Relaxed point defects in La2BiCuS5 (Pnma)

Each is one defect in a periodic cell, named by the atoms that it adds and removes. Nearby atoms may have rearranged, and its site needn't be the most stable one. Unless it was free, the lattice is the bulk crystal's, which may come from another functional.

Cu in place of one S atom (Bi12Cu13La24S59, charge +1), loosely relaxed in r2SCAN:
108
Lattice="0 -11.9939 0 -12.0602 0 0 0 0 -17.0747" pbc="T T T"
Cu -1.094 -10.994 -17.034
Cu -1.09 -6.991 -17.032
Cu -1.09 -2.999 -17.031
S -4.778 -10.994 -16.547
S -4.78 -6.996 -16.539
S -4.78 -2.996 -16.537
S -1.038 -8.994 -15.816
S -1.025 -4.998 -15.811
S -1.038 -1.001 -15.815
La -7.568 -10.993 -15.429
La -7.579 -6.985 -15.402
La -7.581 -3.008 -15.403
S -9.768 -8.996 -15.2
S -9.777 -4.999 -15.214
S -9.77 -0.996 -15.2
Bi -3.635 -8.981 -14.756
Bi -3.636 -1.011 -14.756
Bi -3.61 -4.997 -14.736
La -11.653 -10.992 -14.131
La -11.636 -7.001 -14.101
La -11.636 -2.999 -14.102
S -6.175 -8.989 -13.648
S -6.146 -4.994 -13.648
S -6.175 -1.005 -13.646
S -2.904 -10.992 -13.087
S -2.862 -7.001 -13.074
S -2.862 -2.991 -13.075
S -8.912 -10.994 -12.553
S -8.901 -6.974 -12.55
S -8.901 -3.018 -12.547
S -0.126 -4.998 -11.969
S -0.15 -9.034 -11.945
S -0.15 -0.963 -11.949
La -5.622 -10.991 -11.553
La -5.611 -6.979 -11.522
La -5.611 -3.014 -11.518
Bi -9.617 -4.999 -10.915
Bi -9.698 -9.097 -10.827
Bi -9.699 -0.897 -10.829
S -3.74 -8.982 -10.398
S -3.712 -4.998 -10.406
S -3.741 -1.01 -10.398
La -1.651 -10.992 -10.293
La -1.5 -6.996 -10.179
La -1.498 -3.004 -10.18
S -7.053 -8.984 -9.832
S -7.044 -4.996 -9.805
S -7.054 -1.006 -9.831
S -10.773 -7.014 -9.046
S -10.773 -2.985 -9.043
Cu -9.382 -10.994 -8.891
Cu -6.956 -10.991 -8.619
Cu -7.111 -6.997 -8.594
Cu -7.112 -2.993 -8.595
Cu -4.961 -8.994 -8.486
Cu -4.949 -5 -8.499
Cu -4.96 -1.003 -8.485
S -1.15 -9.116 -8.068
S -1.145 -0.874 -8.076
S -1.271 -4.998 -7.994
S -5.001 -7 -7.27
S -5.003 -2.996 -7.271
S -5.023 -10.994 -7.236
La -10.532 -5.002 -6.921
S -8.475 -10.996 -6.815
La -10.566 -8.89 -6.765
La -10.568 -1.108 -6.767
S -8.319 -6.992 -6.668
S -8.318 -3.007 -6.669
Bi -2.377 -10.994 -6.223
Bi -2.424 -7.004 -6.224
Bi -2.424 -2.988 -6.223
La -6.439 -8.971 -5.56
La -6.459 -5.004 -5.578
La -6.438 -1.023 -5.559
S -11.958 -10.993 -5.073
S -11.961 -6.982 -5.077
S -11.961 -3.014 -5.08
S -3.18 -8.99 -4.558
S -3.165 -4.996 -4.603
S -3.18 -1.005 -4.556
S -9.163 -9.005 -4.036
S -9.202 -4.996 -4.018
S -9.161 -0.992 -4.04
S -5.92 -10.993 -3.453
S -5.901 -6.989 -3.442
S -5.905 -3.012 -3.448
La -0.473 -8.991 -2.925
La -0.429 -4.998 -2.93
La -0.47 -1.004 -2.927
Bi -8.449 -10.997 -2.328
Bi -8.457 -6.99 -2.348
Bi -8.456 -3.003 -2.344
S -2.335 -10.998 -1.867
S -2.329 -6.987 -1.869
S -2.329 -3.011 -1.868
La -4.542 -1.01 -1.651
La -4.538 -8.997 -1.647
La -4.532 -4.999 -1.63
S -11.045 -10.993 -1.279
S -11.035 -7.002 -1.275
S -11.037 -2.991 -1.275
S -7.336 -4.997 -0.55
S -7.337 -8.995 -0.545
S -7.337 -1.002 -0.542
Cu -10.984 -5 -0.056
Cu -10.984 -8.998 -0.045
Cu -10.984 -0.997 -0.045

Cu in place of one S atom (Bi12Cu13La24S59, charge +3), relaxed in r2SCAN:
108
Lattice="0 -11.9939 0 -12.0602 0 0 0 0 -17.0747" pbc="T T T"
Cu -1.084 -6.996 -17.071
Cu -1.083 -3.005 -17.07
S -4.732 -10.995 -16.547
S -4.74 -6.989 -16.546
S -4.741 -3.008 -16.548
S -1.03 -9 -15.865
S -1.025 -5.001 -15.852
S -1.031 -0.999 -15.865
La -7.531 -10.992 -15.431
La -7.541 -7.01 -15.433
La -7.541 -2.987 -15.431
S -9.739 -8.999 -15.217
S -9.74 -0.996 -15.218
S -9.725 -4.997 -15.125
Bi -3.609 -8.984 -14.768
Bi -3.611 -1.013 -14.768
Bi -3.599 -4.998 -14.736
La -11.62 -10.995 -14.183
La -11.653 -7.017 -14.149
La -11.655 -2.983 -14.148
S -6.135 -8.982 -13.659
S -6.138 -1.015 -13.659
S -6.181 -5 -13.634
S -2.893 -10.996 -13.106
S -2.826 -7.002 -13.089
S -2.824 -2.993 -13.089
S -8.827 -10.996 -12.539
S -8.908 -7.111 -12.47
S -8.916 -2.886 -12.475
S -0.085 -9.026 -12.011
S -0.1 -5 -11.996
S -0.086 -0.969 -12.011
La -5.621 -10.995 -11.561
La -5.569 -6.985 -11.525
La -5.566 -3.012 -11.525
Bi -9.6 -9.005 -10.905
Bi -9.603 -0.996 -10.901
Bi -9.655 -4.999 -10.781
La -1.66 -10.991 -10.401
S -3.715 -8.977 -10.391
S -3.689 -4.998 -10.403
S -3.713 -1.018 -10.391
La -1.469 -6.993 -10.294
La -1.467 -3.001 -10.296
S -7.031 -8.979 -9.843
S -7.036 -4.997 -9.814
S -7.032 -1.02 -9.846
S -10.698 -6.914 -9.076
S -10.699 -3.083 -9.075
Cu -7.244 -10.997 -8.732
Cu -7.077 -6.996 -8.598
Cu -7.083 -2.998 -8.599
Cu -4.952 -8.967 -8.493
Cu -4.952 -5.002 -8.507
Cu -4.954 -1.044 -8.497
S -0.918 -9.07 -8.257
S -0.908 -0.921 -8.265
S -1.247 -4.997 -8.012
S -5.144 -11 -7.317
Cu -0.627 -10.993 -7.293
S -4.971 -7.003 -7.267
S -4.973 -3 -7.268
S -8.501 -10.994 -6.877
La -10.504 -4.998 -6.845
La -10.423 -8.846 -6.717
S -8.262 -6.951 -6.661
S -8.264 -3.047 -6.661
La -10.421 -1.143 -6.718
Bi -2.357 -6.97 -6.311
Bi -2.359 -3.027 -6.31
Bi -2.847 -11 -5.97
La -6.471 -8.969 -5.543
La -6.376 -5 -5.548
La -6.47 -1.033 -5.542
S -11.889 -10.996 -5.162
S -11.935 -6.994 -5.085
S -11.934 -2.999 -5.086
S -3.091 -4.998 -4.693
S -3.233 -8.917 -4.519
S -3.239 -1.084 -4.515
S -9.134 -8.99 -4.018
S -9.197 -4.999 -4.003
S -9.132 -1.008 -4.018
S -5.9 -10.996 -3.469
S -5.876 -6.988 -3.437
S -5.876 -3.013 -3.433
La -0.4 -8.993 -2.94
La -0.363 -5 -2.928
La -0.405 -1 -2.937
Bi -8.409 -10.995 -2.312
Bi -8.415 -6.973 -2.335
Bi -8.416 -3.027 -2.334
S -2.296 -10.995 -1.928
S -2.294 -6.99 -1.924
S -2.295 -3.012 -1.922
La -4.508 -9.001 -1.642
La -4.504 -5.004 -1.638
La -4.506 -1 -1.64
S -11.007 -10.994 -1.286
S -10.996 -6.991 -1.25
S -11 -3.002 -1.252
S -7.296 -9.003 -0.557
S -7.297 -0.996 -0.556
S -7.308 -5.001 -0.537
Cu -10.957 -9 -0.054
Cu -10.956 -0.992 -0.055
Cu -1.086 -10.996 -0.007
Cu -10.903 -4.995 0

Cu in place of one S atom (Bi12Cu13La24S59, charge -1), loosely relaxed in r2SCAN:
108
Lattice="0 -11.9939 0 -12.0602 0 0 0 0 -17.0747" pbc="T T T"
Cu -1.16 -6.976 -17.024
Cu -1.16 -3.009 -17.02
Cu -10.187 -10.991 -16.871
S -4.637 -10.993 -16.564
S -4.723 -6.995 -16.538
S -4.72 -2.997 -16.538
S -1.1 -8.944 -15.786
S -1.044 -4.995 -15.804
S -1.104 -1.035 -15.795
La -7.444 -10.994 -15.406
La -7.544 -7.006 -15.44
La -7.54 -2.985 -15.443
S -9.767 -9.089 -15.344
S -9.768 -0.907 -15.34
S -9.765 -4.994 -15.219
Bi -3.624 -8.978 -14.727
Bi -3.638 -4.997 -14.729
Bi -3.624 -1.014 -14.73
La -11.722 -10.993 -14.152
La -11.642 -7.003 -14.128
La -11.646 -2.988 -14.128
S -6.186 -8.971 -13.609
S -6.182 -4.996 -13.633
S -6.184 -1.024 -13.607
S -2.885 -10.993 -13.055
S -2.909 -6.984 -13.033
S -2.9 -3.007 -13.037
S -8.931 -10.994 -12.574
S -8.949 -7.017 -12.601
S -8.953 -2.979 -12.602
S -0.142 -8.987 -11.987
S -0.144 -4.996 -11.996
S -0.143 -1.004 -11.987
La -5.618 -10.992 -11.496
La -5.607 -6.996 -11.489
La -5.604 -2.998 -11.489
Bi -9.658 -9.009 -10.897
Bi -9.671 -4.999 -10.908
Bi -9.657 -0.989 -10.9
S -3.735 -8.999 -10.39
S -3.736 -4.996 -10.383
S -3.735 -0.995 -10.392
La -1.525 -10.994 -10.204
La -1.523 -6.999 -10.209
La -1.521 -2.993 -10.209
S -7.078 -8.999 -9.801
S -7.084 -4.998 -9.8
S -7.078 -0.998 -9.803
S -10.766 -10.993 -9.075
S -10.759 -6.99 -9.097
S -10.758 -3.002 -9.097
Cu -7.116 -10.996 -8.556
Cu -7.115 -6.999 -8.562
Cu -7.115 -2.996 -8.563
Cu -4.964 -8.995 -8.482
Cu -4.967 -4.997 -8.48
Cu -4.965 -1.001 -8.483
S -1.251 -8.993 -8.018
S -1.247 -4.996 -8.049
S -1.251 -1.003 -8.018
S -5.003 -10.996 -7.268
S -5.023 -7.005 -7.256
S -5.024 -2.989 -7.255
La -10.511 -8.988 -6.862
La -10.512 -4.999 -6.907
La -10.514 -1.005 -6.863
S -8.33 -10.996 -6.624
S -8.327 -7.022 -6.628
S -8.331 -2.977 -6.632
Bi -2.394 -10.996 -6.212
Bi -2.405 -6.981 -6.242
Bi -2.408 -3.017 -6.24
La -6.453 -4.999 -5.556
La -6.434 -9.043 -5.508
La -6.439 -0.956 -5.509
S -11.942 -6.954 -5.152
S -11.94 -3.039 -5.155
S -11.915 -10.994 -5.121
S -3.091 -8.97 -4.563
S -3.183 -4.999 -4.566
S -3.09 -1.028 -4.562
S -9.175 -5 -4.007
S -9.396 -9.029 -3.872
S -9.381 -0.974 -3.876
S -5.708 -10.997 -3.462
S -5.898 -7.012 -3.441
S -5.899 -2.985 -3.441
La -0.326 -8.953 -3.024
La -0.446 -4.997 -3.01
La -0.328 -1.04 -3.028
Bi -8.47 -7.044 -2.374
Bi -8.469 -2.96 -2.372
Bi -8.552 -10.996 -1.864
S -2.062 -10.995 -1.878
S -2.288 -6.985 -1.91
S -2.288 -3.014 -1.908
La -4.403 -9.028 -1.71
La -4.528 -4.999 -1.65
La -4.4 -0.972 -1.713
S -11.033 -6.938 -1.298
S -11.037 -3.054 -1.299
S -7.157 -1.01 -0.554
S -7.157 -8.987 -0.55
S -7.3 -5.002 -0.507
Cu -0.533 -10.995 -0.177
Cu -11.188 -8.805 -0.057
Cu -10.99 -4.996 -0.052
Cu -11.178 -1.189 -0.057

Cu in place of one S atom (Bi12Cu13La24S59, charge -3), loosely relaxed in r2SCAN:
108
Lattice="0 -11.9939 0 -12.0602 0 0 0 0 -17.0747" pbc="T T T"
Cu -1.079 -10.995 -17.025
Cu -1.086 -6.99 -17.022
Cu -1.087 -3.007 -17.021
S -4.806 -10.992 -16.536
S -4.805 -6.985 -16.539
S -4.807 -3.008 -16.541
S -1.059 -8.995 -15.802
S -1.048 -4.998 -15.791
S -1.058 -1.003 -15.802
La -7.57 -10.992 -15.377
La -7.585 -6.998 -15.39
La -7.585 -2.997 -15.39
S -9.791 -9.006 -15.232
S -9.783 -4.997 -15.216
S -9.79 -0.987 -15.232
Bi -3.653 -9.007 -14.76
Bi -3.643 -4.996 -14.753
Bi -3.653 -0.986 -14.76
La -11.684 -10.995 -14.093
La -11.658 -7.008 -14.116
La -11.659 -2.989 -14.114
S -6.177 -9.001 -13.63
S -6.181 -4.999 -13.638
S -6.178 -0.993 -13.631
S -2.896 -10.994 -13.092
S -2.905 -6.997 -13.091
S -2.904 -2.995 -13.091
S -8.921 -10.994 -12.575
S -8.9 -7.024 -12.594
S -8.901 -2.971 -12.596
S -0.153 -8.999 -12.001
S -0.129 -4.999 -12.04
S -0.154 -0.996 -12.001
La -5.613 -10.992 -11.468
La -5.633 -7.002 -11.488
La -5.636 -2.99 -11.488
Bi -9.659 -8.998 -10.901
Bi -9.656 -4.996 -10.912
Bi -9.661 -0.998 -10.901
S -3.761 -8.986 -10.457
S -3.762 -1.008 -10.455
S -3.772 -4.996 -10.445
La -1.52 -6.968 -10.198
La -1.523 -3.026 -10.198
La -1.563 -10.994 -10.025
S -7.09 -8.999 -9.805
S -7.093 -4.997 -9.815
S -7.089 -0.996 -9.804
S -10.729 -6.924 -9.16
S -10.732 -3.071 -9.158
S -10.772 -10.995 -9.136
Cu -7.144 -7.003 -8.585
Cu -7.139 -2.991 -8.583
Cu -6.892 -10.994 -8.484
Cu -4.848 -9.041 -8.472
Cu -4.94 -4.999 -8.502
Cu -4.85 -0.958 -8.472
S -1.283 -8.861 -8.147
S -1.287 -1.135 -8.145
S -1.31 -4.996 -8.035
S -4.876 -10.995 -7.251
S -5.013 -6.996 -7.326
S -5.011 -3.001 -7.323
La -10.562 -8.958 -6.982
La -10.562 -1.033 -6.986
La -10.602 -5 -6.887
S -8.322 -10.994 -6.682
S -8.344 -6.972 -6.656
S -8.344 -3.026 -6.657
Bi -2.476 -7.126 -6.131
Bi -2.475 -2.868 -6.131
La -6.33 -9.023 -5.597
La -6.468 -5.003 -5.599
La -6.329 -0.976 -5.596
Bi -0.5 -10.997 -5.473
S -11.949 -6.987 -5.099
S -11.946 -3.005 -5.099
S -3.208 -4.997 -4.551
Cu -10.146 -10.999 -4.535
S -3.37 -8.959 -4.495
S -3.366 -1.034 -4.492
S -9.11 -9.01 -4.007
S -9.245 -4.998 -3.972
S -9.097 -0.987 -4.009
S -5.945 -10.994 -3.384
S -5.987 -6.954 -3.417
S -5.986 -3.045 -3.416
La -0.589 -8.983 -2.988
La -0.475 -4.997 -3.003
La -0.596 -1.006 -2.988
Bi -8.482 -6.976 -2.308
Bi -8.484 -3.019 -2.31
Bi -8.399 -10.993 -2.205
S -2.383 -10.993 -1.812
S -2.358 -6.952 -1.827
S -2.36 -3.046 -1.826
La -4.524 -8.964 -1.715
La -4.554 -5.001 -1.682
La -4.525 -1.03 -1.715
S -11.093 -10.994 -1.307
S -11.088 -6.991 -1.278
S -11.089 -3 -1.279
S -7.312 -8.981 -0.492
S -7.356 -5.002 -0.521
S -7.314 -1.017 -0.493
Cu -11.02 -9.007 -0.072
Cu -10.995 -4.996 -0.063
Cu -11.019 -0.987 -0.071

Cu in place of one S atom (Bi12Cu13La24S59, charge +2, atomic moments summing to 0.5 μB), loosely relaxed in r2SCAN:
108
Lattice="0 -11.9939 0 -12.0602 0 0 0 0 -17.0747" pbc="T T T"
Cu -1.083 -6.994 -17.064
Cu -1.083 -3.006 -17.063
S -4.723 -10.994 -16.552
S -4.738 -6.991 -16.544
S -4.738 -3.005 -16.544
S -1.022 -8.998 -15.852
S -1.024 -1.001 -15.853
S -1.015 -5.001 -15.84
La -7.521 -10.997 -15.429
La -7.543 -7.001 -15.4
La -7.542 -2.992 -15.402
S -9.736 -9.007 -15.227
S -9.733 -4.998 -15.192
S -9.736 -0.99 -15.228
Bi -3.605 -8.983 -14.757
Bi -3.606 -1.015 -14.759
Bi -3.586 -4.998 -14.733
La -11.617 -11 -14.174
La -11.608 -7.008 -14.139
La -11.61 -2.991 -14.14
S -6.134 -8.996 -13.654
S -6.147 -4.998 -13.638
S -6.133 -1 -13.65
S -2.883 -10.996 -13.103
S -2.835 -7.003 -13.082
S -2.832 -2.992 -13.083
S -8.857 -10.996 -12.538
S -8.885 -7.071 -12.508
S -8.887 -2.927 -12.506
S -0.092 -9.024 -12.007
S -0.1 -4.999 -12.003
S -0.093 -0.974 -12.007
La -5.617 -10.991 -11.531
La -5.596 -6.992 -11.521
La -5.596 -3.005 -11.52
Bi -9.61 -5.001 -10.885
Bi -9.656 -9.102 -10.836
Bi -9.658 -0.899 -10.84
La -1.633 -10.994 -10.389
S -3.718 -8.981 -10.393
S -3.693 -4.998 -10.409
S -3.717 -1.015 -10.396
La -1.465 -6.997 -10.291
La -1.464 -2.999 -10.291
S -7.046 -8.986 -9.828
S -7.035 -4.997 -9.81
S -7.046 -1.009 -9.829
S -10.703 -6.941 -9.081
S -10.702 -3.057 -9.079
Cu -7.303 -10.994 -8.72
Cu -7.086 -6.997 -8.598
Cu -7.091 -2.996 -8.598
Cu -4.958 -8.97 -8.496
Cu -4.948 -5.002 -8.507
Cu -4.956 -1.043 -8.5
S -0.986 -9.054 -8.219
S -0.976 -0.936 -8.223
S -1.255 -4.997 -8.016
S -5.131 -11 -7.31
Cu -0.629 -10.991 -7.296
S -4.973 -7.003 -7.268
S -4.975 -3 -7.266
La -10.502 -5.001 -6.9
S -8.448 -10.995 -6.793
La -10.419 -8.859 -6.775
La -10.416 -1.134 -6.777
S -8.265 -6.955 -6.659
S -8.266 -3.045 -6.658
Bi -2.356 -6.975 -6.309
Bi -2.356 -3.019 -6.307
Bi -2.844 -10.996 -5.966
La -6.378 -5.003 -5.552
La -6.472 -8.973 -5.541
La -6.475 -1.025 -5.542
S -11.867 -10.996 -5.174
S -11.921 -6.997 -5.109
S -11.919 -2.997 -5.113
S -3.086 -4.996 -4.681
S -3.223 -8.912 -4.509
S -3.224 -1.086 -4.505
S -9.142 -8.983 -4.014
S -9.192 -4.999 -4.004
S -9.14 -1.015 -4.015
S -5.886 -10.997 -3.46
S -5.873 -6.984 -3.429
S -5.876 -3.015 -3.432
La -0.396 -8.991 -2.964
La -0.367 -4.997 -2.958
La -0.393 -1.005 -2.962
Bi -8.408 -10.996 -2.319
Bi -8.415 -6.971 -2.329
Bi -8.416 -3.027 -2.327
S -2.285 -10.995 -1.928
S -2.289 -6.989 -1.921
S -2.288 -3.011 -1.92
La -4.502 -8.998 -1.637
La -4.495 -5 -1.634
La -4.496 -1.007 -1.637
S -11.01 -10.994 -1.295
S -11.008 -6.999 -1.273
S -11.009 -2.995 -1.272
S -7.293 -9.003 -0.551
S -7.29 -0.997 -0.553
S -7.293 -5 -0.53
Cu -10.966 -9.001 -0.059
Cu -10.966 -0.992 -0.059
Cu -1.085 -10.996 0.001
Cu -10.941 -4.997 -0.047

Cu in place of one S atom (Bi12Cu13La24S59, charge -2, atomic moments summing to 0.7 μB), loosely relaxed in r2SCAN:
108
Lattice="0 -11.9939 0 -12.0602 0 0 0 0 -17.0747" pbc="T T T"
Cu -1.081 -10.996 -17.014
Cu -1.099 -6.982 -17.001
Cu -1.103 -3.017 -16.999
S -4.827 -10.993 -16.552
S -4.829 -6.979 -16.553
S -4.832 -3.013 -16.554
S -1.05 -8.994 -15.803
S -1.041 -5 -15.774
S -1.047 -1.004 -15.802
La -7.574 -10.992 -15.389
La -7.589 -6.996 -15.399
La -7.591 -3 -15.4
S -9.783 -9.003 -15.227
S -9.783 -4.999 -15.215
S -9.783 -0.989 -15.225
Bi -3.653 -9.007 -14.77
Bi -3.646 -4.998 -14.76
Bi -3.652 -0.987 -14.77
La -11.683 -10.991 -14.088
La -11.66 -7.016 -14.096
La -11.659 -2.989 -14.1
S -6.171 -8.999 -13.635
S -6.176 -4.997 -13.638
S -6.17 -0.996 -13.637
S -2.89 -10.994 -13.105
S -2.896 -6.999 -13.1
S -2.895 -2.993 -13.102
S -8.916 -10.995 -12.583
S -8.896 -7.016 -12.595
S -8.896 -2.978 -12.596
S -0.149 -9.008 -11.975
S -0.119 -4.996 -12.013
S -0.147 -0.989 -11.979
La -5.583 -10.992 -11.472
La -5.604 -7 -11.488
La -5.603 -2.99 -11.487
Bi -9.634 -8.997 -10.915
Bi -9.626 -4.997 -10.905
Bi -9.632 -0.999 -10.913
S -3.728 -8.985 -10.451
S -3.739 -4.994 -10.441
S -3.726 -1.007 -10.448
La -1.506 -6.972 -10.177
La -1.505 -3.017 -10.17
La -1.55 -10.991 -10.017
S -7.063 -8.998 -9.814
S -7.067 -4.997 -9.811
S -7.062 -0.996 -9.814
S -10.754 -10.996 -9.131
S -10.71 -6.929 -9.14
S -10.712 -3.063 -9.142
Cu -7.119 -7.008 -8.584
Cu -7.117 -2.986 -8.584
Cu -6.885 -10.994 -8.497
Cu -4.846 -9.039 -8.483
Cu -4.92 -4.999 -8.506
Cu -4.846 -0.959 -8.482
S -1.241 -8.87 -8.105
S -1.242 -1.117 -8.093
S -1.278 -4.997 -8.008
S -4.854 -10.994 -7.255
S -4.998 -6.997 -7.324
S -4.997 -2.999 -7.322
La -10.503 -8.962 -7
La -10.5 -1.034 -6.999
La -10.582 -4.994 -6.877
S -8.298 -10.994 -6.703
S -8.327 -6.989 -6.654
S -8.326 -3.01 -6.655
Bi -2.469 -7.109 -6.134
Bi -2.469 -2.884 -6.133
Bi -0.763 -10.994 -5.57
La -6.309 -9.029 -5.611
La -6.45 -5.001 -5.611
La -6.31 -0.968 -5.614
S -11.956 -7.023 -5.089
S -11.956 -2.97 -5.082
Cu -10.482 -10.997 -4.479
S -3.304 -8.955 -4.478
S -3.191 -4.997 -4.536
S -3.309 -1.042 -4.476
S -9.228 -9.081 -4.035
S -9.269 -4.999 -3.988
S -9.21 -0.916 -4.041
S -5.939 -10.994 -3.402
S -5.994 -6.969 -3.436
S -5.995 -3.033 -3.438
La -0.471 -4.997 -2.991
La -0.598 -8.981 -2.921
La -0.605 -1.01 -2.921
Bi -8.512 -3 -2.353
Bi -8.508 -6.996 -2.349
Bi -8.398 -10.995 -2.241
S -2.391 -10.995 -1.795
S -2.358 -6.945 -1.81
S -2.361 -3.052 -1.809
La -4.542 -8.964 -1.716
La -4.578 -5.001 -1.687
La -4.548 -1.034 -1.719
S -11.078 -10.995 -1.304
S -11.084 -6.99 -1.271
S -11.086 -3.003 -1.271
S -7.412 -5.002 -0.587
S -7.344 -8.978 -0.525
S -7.346 -1.022 -0.525
Cu -11.015 -9.006 -0.062
Cu -11.009 -4.997 -0.056
Cu -11.013 -0.989 -0.061

Cu in place of one La atom (Bi12Cu13La23S60, charge -2), loosely relaxed in r2SCAN:
108
Lattice="0 -11.9939 0 -12.0602 0 0 0 0 -17.0747" pbc="T T T"
Cu -1.02 -11.016 -17.006
Cu -1.172 -7.047 -17.022
Cu -1.174 -3.044 -17.022
S -4.692 -10.992 -16.59
S -4.774 -6.983 -16.569
S -4.774 -3.006 -16.568
S -1.05 -1.069 -15.864
S -1.033 -8.982 -15.833
S -1.034 -5.028 -15.811
La -7.424 -10.995 -15.524
La -7.584 -6.999 -15.41
La -7.589 -2.984 -15.413
S -9.711 -9.018 -15.237
S -9.784 -4.995 -15.184
S -9.72 -0.968 -15.231
Bi -3.623 -5.002 -14.77
Bi -3.537 -9.014 -14.73
Bi -3.538 -0.989 -14.734
Cu -10.067 -10.987 -14.189
La -11.673 -7.133 -14.116
La -11.677 -2.872 -14.117
S -6.179 -8.972 -13.681
S -6.19 -4.994 -13.65
S -6.174 -1.025 -13.678
S -2.897 -6.991 -13.072
S -2.893 -3.006 -13.075
S -3.069 -10.997 -13
S -8.923 -7.011 -12.513
S -8.921 -2.983 -12.514
S -8.721 -10.993 -12.359
S -0.146 -5 -11.99
S -0.174 -8.956 -11.907
S -0.171 -1.042 -11.907
La -5.674 -10.993 -11.533
La -5.642 -7.006 -11.517
La -5.638 -2.989 -11.514
Bi -9.693 -4.997 -10.894
Bi -9.731 -8.989 -10.842
Bi -9.73 -1.006 -10.845
S -3.761 -8.977 -10.399
S -3.761 -4.998 -10.413
S -3.762 -1.018 -10.399
La -1.539 -10.996 -10.305
La -1.537 -7.003 -10.209
La -1.539 -2.993 -10.207
S -7.082 -8.98 -9.778
S -7.081 -4.997 -9.801
S -7.083 -1.014 -9.779
S -10.823 -10.994 -9.036
S -10.805 -6.979 -9.026
S -10.806 -3.017 -9.027
Cu -7.133 -10.994 -8.585
Cu -7.127 -6.986 -8.581
Cu -7.128 -3.006 -8.583
Cu -4.985 -8.997 -8.489
Cu -4.975 -4.998 -8.491
Cu -4.988 -0.999 -8.49
S -1.306 -9.004 -7.993
S -1.307 -5 -7.976
S -1.308 -0.992 -7.994
S -5.012 -10.995 -7.257
S -5.005 -6.993 -7.256
S -5.006 -3.001 -7.256
La -10.558 -8.989 -6.863
La -10.546 -4.997 -6.858
La -10.559 -1.004 -6.865
S -8.349 -10.994 -6.666
S -8.34 -6.995 -6.659
S -8.34 -2.999 -6.66
Bi -2.424 -10.995 -6.219
Bi -2.428 -7 -6.201
Bi -2.429 -2.994 -6.202
La -6.463 -8.994 -5.58
La -6.457 -4.998 -5.58
La -6.466 -1.003 -5.579
S -11.946 -10.993 -5.094
S -11.945 -6.997 -5.084
S -11.946 -2.995 -5.087
S -3.183 -9 -4.534
S -3.194 -4.998 -4.546
S -3.182 -0.996 -4.532
S -9.203 -8.995 -4.016
S -9.2 -4.996 -4.01
S -9.206 -0.998 -4.018
S -5.905 -10.992 -3.46
S -5.919 -6.994 -3.457
S -5.92 -3.002 -3.458
La -0.432 -8.997 -2.937
La -0.435 -4.991 -2.944
La -0.434 -0.995 -2.935
Bi -8.458 -10.995 -2.351
Bi -8.467 -6.994 -2.34
Bi -8.467 -2.997 -2.34
S -2.282 -10.994 -1.87
S -2.318 -6.973 -1.903
S -2.323 -3.024 -1.906
La -4.482 -8.989 -1.675
La -4.538 -4.998 -1.664
La -4.486 -1.008 -1.675
S -11.022 -10.989 -1.277
S -11.035 -6.992 -1.268
S -11.037 -2.992 -1.266
S -7.271 -8.99 -0.591
S -7.347 -4.997 -0.556
S -7.273 -1.004 -0.591
Cu -10.989 -8.997 -0.039
Cu -10.991 -4.989 -0.038
Cu -10.984 -0.983 -0.037
